Relaxed point defects in ZrTa5C6 (C2/m)

Each is one defect in a periodic cell, named by the atoms that it adds and removes. Nearby atoms may have rearranged, and its site needn't be the most stable one. Unless it was free, the lattice is the bulk crystal's, which may come from another functional.

O in place of one C atom (C35OTa30Zr6), relaxed in r2SCAN:
72
Lattice="3.6807 0 -10.3844 10.1026 -4.7716 -5.1842 -20.2051 0 10.3685" pbc="T T T"
C 11.926 -4.761 -14.257
C 8.308 -4.767 -11.69
Zr 6.437 -4.767 -10.391
Ta 9.199 -3.188 -10.398
C 1.863 -3.148 -9.067
C 7.372 -3.147 -9.058
C 4.623 -1.611 -9.065
Ta 2.709 -4.63 -7.854
Ta 8.271 -4.745 -7.776
Ta 0 -3.171 -7.762
Ta 5.499 -3.192 -7.776
Ta 2.807 -1.575 -7.783
Ta -0.001 -0.015 -7.78
C -1.842 -3.153 -6.516
C 3.665 -3.169 -6.513
C 0.903 -1.617 -6.509
Zr -0.913 -4.762 -5.202
Zr 4.615 -4.749 -5.172
Ta -3.666 -3.178 -5.223
Ta 1.85 -3.187 -5.215
Ta 7.336 -3.173 -5.23
Ta -6.441 -1.59 -5.15
Ta -0.955 -1.589 -5.157
Ta 4.566 -1.611 -5.193
C -2.781 -4.768 -3.885
C 5.522 -3.165 -3.87
C -5.489 -3.138 -3.853
C 0.025 -3.146 -3.865
C -8.226 -1.611 -3.855
C -2.723 -1.61 -3.874
C 2.77 -1.619 -3.86
C -5.535 -0.009 -3.869
C -0.024 0 -3.882
Ta -7.408 -3.28 -2.667
Ta -4.448 -1.571 -2.677
Ta -4.6 -4.759 -2.587
Ta -1.837 -3.195 -2.592
Ta 3.662 -3.197 -2.59
Ta -10.077 -1.569 -2.643
Ta 0.938 -1.575 -2.608
C -0.878 -4.767 -1.309
C -6.391 -4.735 -1.31
C -9.18 -3.142 -1.33
C -3.697 -3.137 -1.32
C 1.826 -3.145 -1.323
C -11.953 -1.622 -1.339
O -6.437 -1.607 -1.34
C -0.923 -1.616 -1.328
C -9.127 -0.017 -1.313
C -3.641 -0.009 -1.314
Zr -8.25 -4.767 -0.015
Ta 0.023 -3.182 -0.025
Ta -13.775 -1.59 0.02
Ta -5.433 -3.285 0.09
Ta -8.368 -1.587 0.108
Ta -2.74 -1.597 0.058
C -7.318 -3.145 1.301
C -10.095 -1.61 1.313
C -4.586 -1.619 1.31
C -7.374 -0.004 1.294
Ta -6.441 -4.761 2.605
Ta -9.18 -3.185 2.597
Ta -11.879 -1.581 2.563
Ta -6.401 -1.583 2.572
Ta -9.178 0 2.599
C -13.781 -1.618 3.846
C -11.03 -3.15 3.862
C -8.279 -1.617 3.863
Zr -10.088 -4.766 5.172
Zr -12.849 -0.013 5.158
C -14.719 -0.008 6.493
C -18.33 -0.006 9.064

Cl in place of one C atom (C35ClTa30Zr6), relaxed in r2SCAN:
72
Lattice="3.6807 0 -10.3844 10.1026 -4.7716 -5.1842 -20.2051 0 10.3685" pbc="T T T"
C 8.312 -4.766 -11.688
Zr 6.444 -4.763 -10.401
Ta 9.188 -3.188 -10.395
C 10.086 -4.769 -9.066
C 1.836 -3.113 -9.109
C 7.367 -3.146 -9.059
C 4.62 -1.61 -9.075
C 1.785 -0.048 -9.13
Ta 2.667 -4.531 -7.912
Ta 8.283 -4.742 -7.786
Ta 5.494 -3.185 -7.784
Ta 2.812 -1.581 -7.793
Ta -0.004 -0.035 -7.761
Ta -0.01 -3.166 -7.748
C -1.837 -3.155 -6.514
C 3.666 -3.161 -6.511
C 0.911 -1.617 -6.508
Zr -0.92 -4.761 -5.195
Ta -3.656 -3.183 -5.24
Ta 1.851 -3.177 -5.211
Ta -0.94 -1.586 -5.154
Ta 4.564 -1.603 -5.183
Zr 4.676 -4.64 -5.086
Ta -6.445 -1.589 -5.146
C -2.787 -4.767 -3.887
C 2.731 -4.77 -3.877
C -5.488 -3.138 -3.86
C 0.034 -3.147 -3.865
C -8.218 -1.613 -3.853
C -2.673 -1.61 -3.913
C 2.773 -1.617 -3.853
C -5.536 -0.006 -3.871
C 5.546 -3.132 -3.835
Ta -7.487 -3.396 -2.757
Ta -4.344 -1.568 -2.74
Ta -4.607 -4.757 -2.592
Ta 0.917 -4.768 -2.574
Ta -1.821 -3.199 -2.603
Ta 3.65 -3.187 -2.566
Ta -10.065 -1.572 -2.636
Ta 0.948 -1.573 -2.612
Cl -6.457 -1.639 -1.358
C -0.882 -4.766 -1.307
C -6.394 -4.729 -1.314
C -9.175 -3.149 -1.318
C -3.701 -3.144 -1.335
C 1.825 -3.142 -1.319
C -11.954 -1.622 -1.324
C -0.921 -1.617 -1.343
C -9.115 -0.012 -1.298
C -3.644 -0.001 -1.332
Ta 0.024 -3.173 -0.052
Zr -8.244 -4.765 -0.011
Ta -13.78 -1.587 0.028
Ta -2.754 -1.601 0.044
Zr 0.016 -0.007 -0.031
Ta -5.386 -3.361 0.17
Ta -8.448 -1.579 0.203
C -7.316 -3.145 1.314
C -10.145 -1.608 1.35
C -4.597 -1.622 1.309
Ta -9.195 -3.187 2.611
Ta -11.891 -1.579 2.563
Ta -6.394 -1.582 2.58
C -13.792 -1.615 3.846
C -11.032 -3.151 3.862
C -8.279 -1.617 3.866
Ta -12.857 -3.161 5.105
Zr -12.848 -0.021 5.145
C -14.689 -0.046 6.534
Ta -16.54 -0.009 7.806
C -18.329 -0.007 9.063

S in place of one C atom (C35STa30Zr6), relaxed in r2SCAN:
72
Lattice="3.6807 0 -10.3844 10.1026 -4.7716 -5.1842 -20.2051 0 10.3685" pbc="T T T"
C 8.31 -4.765 -11.688
Zr 6.439 -4.766 -10.396
Ta 9.193 -3.186 -10.387
C 1.836 -3.124 -9.104
C 7.363 -3.148 -9.06
C 4.616 -1.612 -9.076
C 1.787 -0.043 -9.126
Ta 2.689 -4.574 -7.881
Ta 8.273 -4.745 -7.789
Ta -0.003 -3.176 -7.766
Ta 5.499 -3.18 -7.789
Ta 2.796 -1.584 -7.799
Ta -0.003 -0.033 -7.776
C -1.84 -3.158 -6.517
C 3.664 -3.154 -6.51
C 0.907 -1.62 -6.512
Zr -0.919 -4.764 -5.196
Ta -3.666 -3.181 -5.227
Ta 1.84 -3.172 -5.204
Ta 7.339 -3.169 -5.245
Ta -6.441 -1.594 -5.167
Ta -0.943 -1.589 -5.165
Ta 4.566 -1.6 -5.182
Zr 4.652 -4.675 -5.113
C -2.788 -4.769 -3.888
C 2.726 -4.766 -3.873
C -5.489 -3.149 -3.873
C 0.028 -3.149 -3.866
C -8.232 -1.618 -3.867
C -2.686 -1.613 -3.907
C 2.77 -1.617 -3.854
C -5.536 -0.001 -3.885
C -0.021 0 -3.883
C 5.54 -3.136 -3.839
Ta -7.461 -3.362 -2.728
Ta -4.394 -1.568 -2.712
Ta -1.829 -3.2 -2.605
Ta 3.658 -3.191 -2.577
Ta -10.079 -1.573 -2.633
Ta 0.938 -1.576 -2.611
S -6.46 -1.642 -1.357
C -6.395 -4.753 -1.315
C -0.886 -4.766 -1.307
C -9.191 -3.157 -1.323
C -3.693 -3.154 -1.339
C 1.821 -3.145 -1.322
C -11.955 -1.623 -1.327
C -0.926 -1.62 -1.344
C -9.132 -0.004 -1.302
C -3.642 0 -1.33
Ta 0.014 -3.178 -0.029
Ta -13.777 -1.591 0.022
Ta -2.747 -1.603 0.039
Zr 0.007 -0.007 -0.024
Ta -5.413 -3.315 0.138
Ta -8.407 -1.581 0.168
C -7.324 -3.153 1.323
C -10.139 -1.61 1.342
C -4.593 -1.621 1.317
Ta -9.193 -3.186 2.602
Ta -11.899 -1.582 2.567
Ta -6.41 -1.586 2.589
Ta -14.707 0 2.585
Ta -9.186 -0.003 2.602
C -13.792 -1.617 3.849
C -11.037 -3.154 3.861
C -8.282 -1.618 3.866
Zr -18.354 0 5.174
Zr -12.855 -0.017 5.156
C -14.698 -0.041 6.524
Ta -16.54 -0.001 7.792
C -18.332 -0.007 9.063

N in place of one C atom (C35NTa30Zr6), relaxed in r2SCAN:
72
Lattice="3.6807 0 -10.3844 10.1026 -4.7716 -5.1842 -20.2051 0 10.3685" pbc="T T T"
C 11.924 -4.76 -14.253
C 8.309 -4.768 -11.69
Zr 6.437 -4.766 -10.385
Ta 3.691 -3.18 -10.385
C 10.077 -4.771 -9.066
C 1.864 -3.154 -9.06
C 7.371 -3.148 -9.055
C 4.621 -1.612 -9.061
Ta 8.267 -4.756 -7.778
Ta 2.74 -4.704 -7.816
Ta 0.008 -3.178 -7.783
Ta 5.507 -3.186 -7.779
Ta 2.785 -1.575 -7.788
Ta 0.009 -0.005 -7.79
C -1.842 -3.153 -6.52
C 3.666 -3.161 -6.513
C 0.905 -1.618 -6.514
Zr -6.417 -4.765 -5.2
Zr -0.91 -4.765 -5.199
Ta -3.669 -3.173 -5.206
Ta 1.848 -3.181 -5.205
Ta 7.34 -3.178 -5.197
Ta -6.426 -1.59 -5.18
Ta -0.94 -1.589 -5.173
Ta 4.58 -1.602 -5.191
C -2.78 -4.769 -3.885
C 5.525 -3.161 -3.868
C -5.488 -3.145 -3.862
C 0.024 -3.148 -3.866
C -8.234 -1.615 -3.867
C -2.732 -1.612 -3.868
C 2.771 -1.618 -3.861
C -5.534 -0.004 -3.88
Ta -4.591 -4.767 -2.593
Ta -7.355 -3.204 -2.61
Ta -1.836 -3.192 -2.593
Ta 3.678 -3.193 -2.598
Ta -10.089 -1.569 -2.625
Ta -4.519 -1.574 -2.639
Ta 0.929 -1.58 -2.601
C -6.39 -4.756 -1.312
C -0.88 -4.766 -1.309
C -9.186 -3.146 -1.335
C -3.689 -3.144 -1.325
C 1.825 -3.147 -1.324
C -11.949 -1.619 -1.339
N -6.44 -1.624 -1.34
C -0.925 -1.616 -1.327
C -9.136 -0.008 -1.316
C -3.638 -0.004 -1.31
Ta -11.003 -3.181 -0.019
Ta -5.476 -3.225 0.037
Ta -13.77 -1.59 0.003
Ta -8.31 -1.595 0.049
Ta -2.741 -1.6 0.031
Zr -5.506 -0.009 -0.011
C -7.324 -3.149 1.31
C -10.085 -1.612 1.312
C -4.58 -1.617 1.317
C -7.373 -0.001 1.296
Ta -6.433 -4.761 2.592
Ta -9.176 -3.187 2.589
Ta -11.9 -1.584 2.572
Ta -6.418 -1.582 2.583
Ta -9.177 -0.001 2.593
C -11.032 -3.151 3.862
C -13.78 -1.619 3.852
C -8.278 -1.616 3.862
Zr -18.358 -0.001 5.173
Zr -12.852 -0.006 5.174
C -14.722 0 6.488
C -18.331 -0.002 9.064

F in place of one C atom (C35FTa30Zr6), relaxed in r2SCAN:
72
Lattice="3.6807 0 -10.3844 10.1026 -4.7716 -5.1842 -20.2051 0 10.3685" pbc="T T T"
Zr 6.435 -4.763 -10.4
Ta 9.187 -3.192 -10.413
Ta 6.42 -1.592 -10.343
C 1.853 -3.136 -9.077
C 7.369 -3.147 -9.059
C 4.622 -1.614 -9.066
C 1.809 -0.008 -9.083
Ta 2.672 -4.577 -7.896
Ta 8.276 -4.747 -7.777
Ta 5.484 -3.204 -7.772
Ta 2.819 -1.576 -7.778
Ta -0.012 -0.031 -7.763
Ta -0.02 -3.168 -7.747
C -1.848 -3.154 -6.515
C 3.66 -3.18 -6.515
C 0.901 -1.619 -6.505
C -1.8 -0.002 -6.508
Ta 7.346 -3.166 -5.256
Zr -0.922 -4.762 -5.205
Ta -3.663 -3.19 -5.235
Ta 1.854 -3.194 -5.228
Ta 4.556 -1.612 -5.2
Zr 4.647 -4.696 -5.125
Ta -6.449 -1.589 -5.133
Ta -0.955 -1.59 -5.149
C 5.523 -3.158 -3.867
C 0.023 -3.148 -3.867
C -2.712 -1.612 -3.887
C 2.764 -1.622 -3.863
C -5.539 -0.014 -3.863
C -0.025 -0.002 -3.884
C -5.494 -3.134 -3.847
C -8.223 -1.612 -3.85
Ta -7.454 -3.343 -2.716
Ta -4.392 -1.575 -2.718
Ta 0.917 -4.762 -2.581
Ta -4.606 -4.749 -2.58
Ta -1.835 -3.201 -2.591
Ta 3.64 -3.199 -2.577
Ta -10.07 -1.575 -2.645
Ta 0.941 -1.578 -2.611
C -6.397 -4.72 -1.312
C -9.175 -3.141 -1.329
C -3.706 -3.133 -1.321
C 1.823 -3.144 -1.322
C -11.958 -1.625 -1.337
F -6.429 -1.575 -1.349
C -0.926 -1.617 -1.331
C -9.123 -0.026 -1.311
C -3.646 -0.012 -1.321
Ta 0.026 -3.183 -0.054
Zr -8.247 -4.762 -0.019
Ta -5.406 -3.339 0.131
Ta -2.757 -1.598 0.051
Ta -8.425 -1.587 0.154
C -7.32 -3.143 1.298
C -10.109 -1.614 1.321
C -4.594 -1.624 1.306
C -12.889 -0.001 1.298
C -7.378 -0.011 1.291
Ta -9.19 -3.195 2.607
Ta -11.884 -1.581 2.558
Ta -6.397 -1.583 2.565
C -13.786 -1.621 3.839
C -11.031 -3.15 3.861
C -8.283 -1.621 3.862
C -10.983 -0.002 3.874
Zr -12.847 -0.023 5.142
C -14.717 -0.022 6.502
Ta -16.553 -0.003 7.803
C -18.335 -0.012 9.063
Zr -20.187 -0.001 10.344
